Relaxed structures: Cmc21 Sr2Nb2O7(010) on I4/mmm Bi2O2Se(103)

3 cells of Sr2Nb2O7(010) on 2 of Bi2O2Se(103), with [100] along [010]; the film is strained by −1.5% and −1.9% in the plane and +1.6% along its normal. The learned potential PET-MAD placed the film on the substrate, for up to three pairs of terminations. DFT then relaxed up to 6 Å on each side of the interface, with the rest of the substrate held and the rest of the film rigid, and the same atoms of each slab alone.

The interface (32 Bi, 24 Nb, 116 O, 16 Se and 24 Sr atoms), relaxed in r2SCAN+rVV10:
212
Lattice="3.8845 0 0 0 16.8887 0 0 0 61.44" pbc="T T F"
O 1.914 6.685 6.732
O 3.856 15.13 6.732
Bi 1.919 4.446 7.261
Bi 3.861 12.89 7.261
Se 3.872 1.992 7.526
Se 1.93 10.436 7.526
Bi 3.804 7.522 7.565
Bi 1.862 15.966 7.565
O 3.864 5.377 8.07
O 1.922 13.822 8.07
O 1.933 4.138 9.456
O 3.875 12.583 9.456
Bi 1.938 1.848 9.859
Bi 3.88 10.293 9.859
Se 1.968 7.634 10.089
Se 0.026 16.078 10.089
Bi 3.873 4.982 10.409
Bi 1.931 13.427 10.409
O 3.877 2.798 10.877
O 1.934 11.242 10.877
O 1.942 1.405 12.241
O 0 9.85 12.241
Bi 0 7.597 12.776
Bi 1.942 16.041 12.776
Se 1.942 4.957 12.944
Se 0 13.402 12.944
Bi 0 2.318 13.111
Bi 1.942 10.763 13.111
O 0 0.065 13.647
O 1.942 8.509 13.647
O 0 7.169 15.052
O 1.942 15.614 15.052
Bi 0 4.916 15.588
Bi 1.942 13.361 15.588
Se 1.942 2.277 15.755
Se 0 10.721 15.755
Bi 1.942 8.082 15.923
Bi 0 16.527 15.923
O 1.942 5.829 16.458
O 0 14.274 16.458
O 0 4.489 17.864
O 1.942 12.933 17.864
Bi 0 2.236 18.399
Bi 1.942 10.68 18.399
Se 0 8.041 18.567
Se 1.942 16.485 18.567
Bi 1.942 5.402 18.734
Bi 0 13.846 18.734
O 1.942 3.149 19.27
O 0 11.593 19.27
O 0 1.809 20.675
O 1.942 10.253 20.675
Bi 1.942 8 21.211
Bi 0 16.444 21.211
Se 0 5.361 21.378
Se 1.942 13.805 21.378
Bi 1.942 2.721 21.546
Bi 0 11.166 21.546
O 1.942 0.469 22.081
O 0 8.913 22.081
O 1.893 7.635 23.487
O 0.066 15.901 23.451
Bi 1.846 5.447 23.957
Se 3.829 2.668 24.081
Bi 0.178 13.668 24.097
Se 1.954 11.075 24.312
Bi 3.834 8.591 24.407
Bi 2.1 16.845 24.353
O 3.788 6.263 24.867
O 2.076 14.588 24.953
O 1.749 4.871 26.191
O 0.216 13.352 26.435
Bi 1.421 2.747 26.493
Se 0.068 16.721 26.743
Se 1.845 8.135 27.049
Bi 3.82 5.904 27.108
Bi 2.092 14.437 27.173
Bi 0.386 11.285 27.346
O 3.571 3.286 27.581
O 2.28 12.205 27.956
Sr 2.892 1.451 29.312
O 0.893 0.008 29.719
O 0.703 5.532 29.688
O 0.521 11.154 29.656
O 0.664 14.103 29.957
O 0.912 2.704 30.146
O 0.638 8.377 30.228
Sr 2.6 6.934 30.477
Sr 2.568 12.662 30.484
Nb 0.774 4.242 31.041
Nb 0.744 15.633 30.995
Nb 0.638 9.939 31.09
O 2.689 4.54 31.42
O 2.569 10.159 31.442
O 2.682 15.587 31.39
O 0.734 6.224 32.43
O 0.663 11.843 32.406
O 0.688 0.428 32.517
O 0.732 14.616 32.942
O 0.707 3.393 32.956
O 0.655 9.048 32.981
Nb 0.7 1.653 33.865
Nb 0.699 7.316 33.909
Nb 0.687 12.965 33.893
Sr 2.658 15.793 34.021
Sr 2.649 4.471 34.078
Sr 2.616 10.158 34.105
O 2.642 1.83 34.161
O 2.637 7.474 34.161
O 2.638 13.07 34.166
O 0.699 0.256 35.243
O 0.699 5.885 35.243
O 0.699 11.515 35.243
O 0.696 3.064 35.675
O 0.696 8.694 35.675
O 0.696 14.323 35.675
Sr 2.638 1.668 36.831
O 2.639 4.636 36.759
Sr 2.638 7.298 36.831
O 2.639 10.265 36.759
Sr 2.638 12.928 36.831
O 2.639 15.895 36.759
Nb 0.695 4.458 37.044
Nb 0.695 10.088 37.044
Nb 0.695 15.717 37.044
O 0.696 0.575 37.959
O 0.696 6.204 37.959
O 0.696 11.834 37.959
O 0.696 3.344 38.484
O 0.696 8.973 38.484
O 0.696 14.603 38.484
O 2.639 1.714 39.521
O 2.639 7.343 39.521
O 2.639 12.973 39.521
Nb 0.696 1.467 39.831
Nb 0.696 7.096 39.831
Nb 0.696 12.726 39.831
O 0.697 5.59 40.843
O 0.697 11.22 40.843
O 0.697 16.849 40.843
Sr 2.639 4.068 41.083
Sr 2.639 9.698 41.083
Sr 2.639 15.327 41.083
O 0.697 2.637 41.288
O 0.697 8.267 41.288
O 0.697 13.896 41.288
O 2.64 5.458 43.161
O 2.64 11.088 43.161
O 2.64 16.717 43.161
Sr 0.697 1.261 43.369
Sr 0.697 6.891 43.369
Sr 0.697 12.52 43.369
O 2.639 2.783 43.599
O 2.639 8.412 43.599
O 2.639 14.042 43.599
Nb 2.638 4.287 44.615
Nb 2.638 9.916 44.615
Nb 2.638 15.546 44.615
O 0.696 4.526 44.925
O 0.696 10.155 44.925
O 0.696 15.785 44.925
O 2.637 0.523 45.966
O 2.637 6.153 45.966
O 2.637 11.783 45.966
O 2.639 3.387 46.487
O 2.639 9.017 46.487
O 2.639 14.646 46.487
Nb 2.638 1.643 47.404
Nb 2.638 7.272 47.404
Nb 2.638 12.902 47.404
Sr 0.697 4.485 47.613
Sr 0.697 10.115 47.613
Sr 0.697 15.745 47.613
O 0.697 1.818 47.684
O 0.697 7.447 47.684
O 0.697 13.077 47.684
O 2.641 0.256 48.776
O 2.641 5.885 48.776
O 2.641 11.515 48.776
O 2.638 3.064 49.207
O 2.638 8.694 49.207
O 2.638 14.323 49.207
O 0.697 4.635 50.29
O 0.697 10.265 50.29
O 0.697 15.894 50.29
Sr 0.696 1.688 50.379
Sr 0.696 7.317 50.379
Sr 0.696 12.947 50.379
Nb 2.64 4.492 50.565
Nb 2.64 10.121 50.565
Nb 2.64 15.751 50.565
O 2.638 0.577 51.482
O 2.638 6.207 51.482
O 2.638 11.836 51.482
O 2.639 3.379 52.029
O 2.639 9.008 52.029
O 2.639 14.638 52.029
O 0.698 1.628 53.042
O 0.698 7.257 53.042
O 0.698 12.887 53.042
Nb 2.642 1.417 53.444
Nb 2.642 7.046 53.444
Nb 2.642 12.676 53.444
Sr 0.698 4.047 54.047
Sr 0.698 9.676 54.047
Sr 0.698 15.306 54.047
O 2.641 5.496 54.361
O 2.641 11.126 54.361
O 2.641 16.755 54.361
O 2.64 2.693 54.739
O 2.64 8.323 54.739
O 2.64 13.952 54.739

The strained slab of Cmc21 Sr2Nb2O7(010) alone (24 Nb, 84 O and 24 Sr atoms), relaxed in r2SCAN+rVV10:
132
Lattice="3.8845 0 0 0 16.8887 0 0 0 38.4" pbc="T T F"
O 0.696 5.525 6.682
O 0.696 11.155 6.682
O 0.696 16.784 6.682
O 0.696 2.707 7.07
O 0.696 8.337 7.07
O 0.696 13.966 7.071
Sr 2.639 1.258 7.361
Sr 2.639 6.887 7.361
Sr 2.639 12.517 7.361
Nb 0.696 4.26 7.985
Nb 0.696 9.89 7.985
Nb 0.696 15.519 7.985
O 2.639 4.462 8.392
O 2.639 10.091 8.392
O 2.639 15.721 8.392
O 0.696 0.553 9.407
O 0.696 6.183 9.407
O 0.696 11.812 9.407
O 0.696 3.385 9.944
O 0.696 9.014 9.944
O 0.696 14.644 9.944
Nb 0.696 1.681 10.866
Nb 0.696 7.311 10.866
Nb 0.696 12.941 10.866
Sr 2.639 4.506 11.044
Sr 2.639 10.136 11.044
Sr 2.639 15.766 11.044
O 2.638 1.819 11.136
O 2.638 7.449 11.136
O 2.638 13.079 11.136
O 0.698 0.252 12.219
O 0.698 5.881 12.219
O 0.698 11.511 12.219
O 0.694 3.061 12.65
O 0.694 8.69 12.65
O 0.694 14.32 12.65
O 2.637 4.632 13.734
O 2.637 10.261 13.734
O 2.637 15.891 13.734
Sr 2.637 1.665 13.806
Sr 2.637 7.294 13.806
Sr 2.637 12.924 13.806
Nb 0.694 4.454 14.019
Nb 0.694 10.084 14.019
Nb 0.694 15.713 14.019
O 0.694 0.571 14.934
O 0.694 6.2 14.934
O 0.694 11.83 14.934
O 0.695 3.34 15.46
O 0.695 8.97 15.46
O 0.695 14.599 15.46
O 2.637 1.71 16.497
O 2.637 7.339 16.497
O 2.637 12.969 16.497
Nb 0.694 1.463 16.807
Nb 0.694 7.092 16.807
Nb 0.694 12.722 16.807
O 0.695 5.586 17.819
O 0.695 11.216 17.819
O 0.695 16.845 17.819
Sr 2.637 4.064 18.059
Sr 2.637 9.694 18.059
Sr 2.637 15.323 18.059
O 0.696 2.633 18.263
O 0.696 8.263 18.263
O 0.696 13.892 18.263
O 2.638 5.454 20.136
O 2.638 11.084 20.136
O 2.638 16.713 20.136
Sr 0.695 1.257 20.344
Sr 0.695 6.887 20.344
Sr 0.695 12.516 20.344
O 2.637 2.779 20.574
O 2.637 8.409 20.574
O 2.637 14.038 20.574
Nb 2.636 4.283 21.591
Nb 2.636 9.912 21.591
Nb 2.636 15.542 21.591
O 0.695 4.522 21.901
O 0.695 10.152 21.901
O 0.695 15.781 21.901
O 2.635 0.519 22.942
O 2.635 6.149 22.942
O 2.635 11.779 22.942
O 2.638 3.384 23.463
O 2.638 9.013 23.463
O 2.638 14.643 23.463
Nb 2.637 1.639 24.38
Nb 2.637 7.269 24.38
Nb 2.637 12.898 24.38
Sr 0.695 4.481 24.588
Sr 0.695 10.111 24.588
Sr 0.695 15.741 24.588
O 0.695 1.814 24.66
O 0.695 7.443 24.66
O 0.695 13.073 24.66
O 2.64 0.252 25.751
O 2.64 5.881 25.751
O 2.64 11.511 25.751
O 2.636 3.061 26.183
O 2.636 8.69 26.183
O 2.636 14.32 26.183
O 0.696 4.631 27.265
O 0.696 10.261 27.265
O 0.696 15.89 27.265
Sr 0.695 1.684 27.355
Sr 0.695 7.314 27.355
Sr 0.695 12.943 27.355
Nb 2.639 4.488 27.54
Nb 2.639 10.117 27.54
Nb 2.639 15.747 27.54
O 2.636 0.573 28.458
O 2.636 6.203 28.458
O 2.636 11.832 28.458
O 2.638 3.375 29.004
O 2.638 9.004 29.004
O 2.638 14.634 29.004
O 0.696 1.624 30.017
O 0.696 7.253 30.017
O 0.696 12.883 30.017
Nb 2.64 1.413 30.419
Nb 2.64 7.042 30.419
Nb 2.64 12.672 30.419
Sr 0.696 4.043 31.023
Sr 0.696 9.672 31.023
Sr 0.696 15.302 31.023
O 2.64 5.492 31.336
O 2.64 11.122 31.336
O 2.64 16.751 31.336
O 2.639 2.689 31.715
O 2.639 8.319 31.715
O 2.639 13.948 31.715
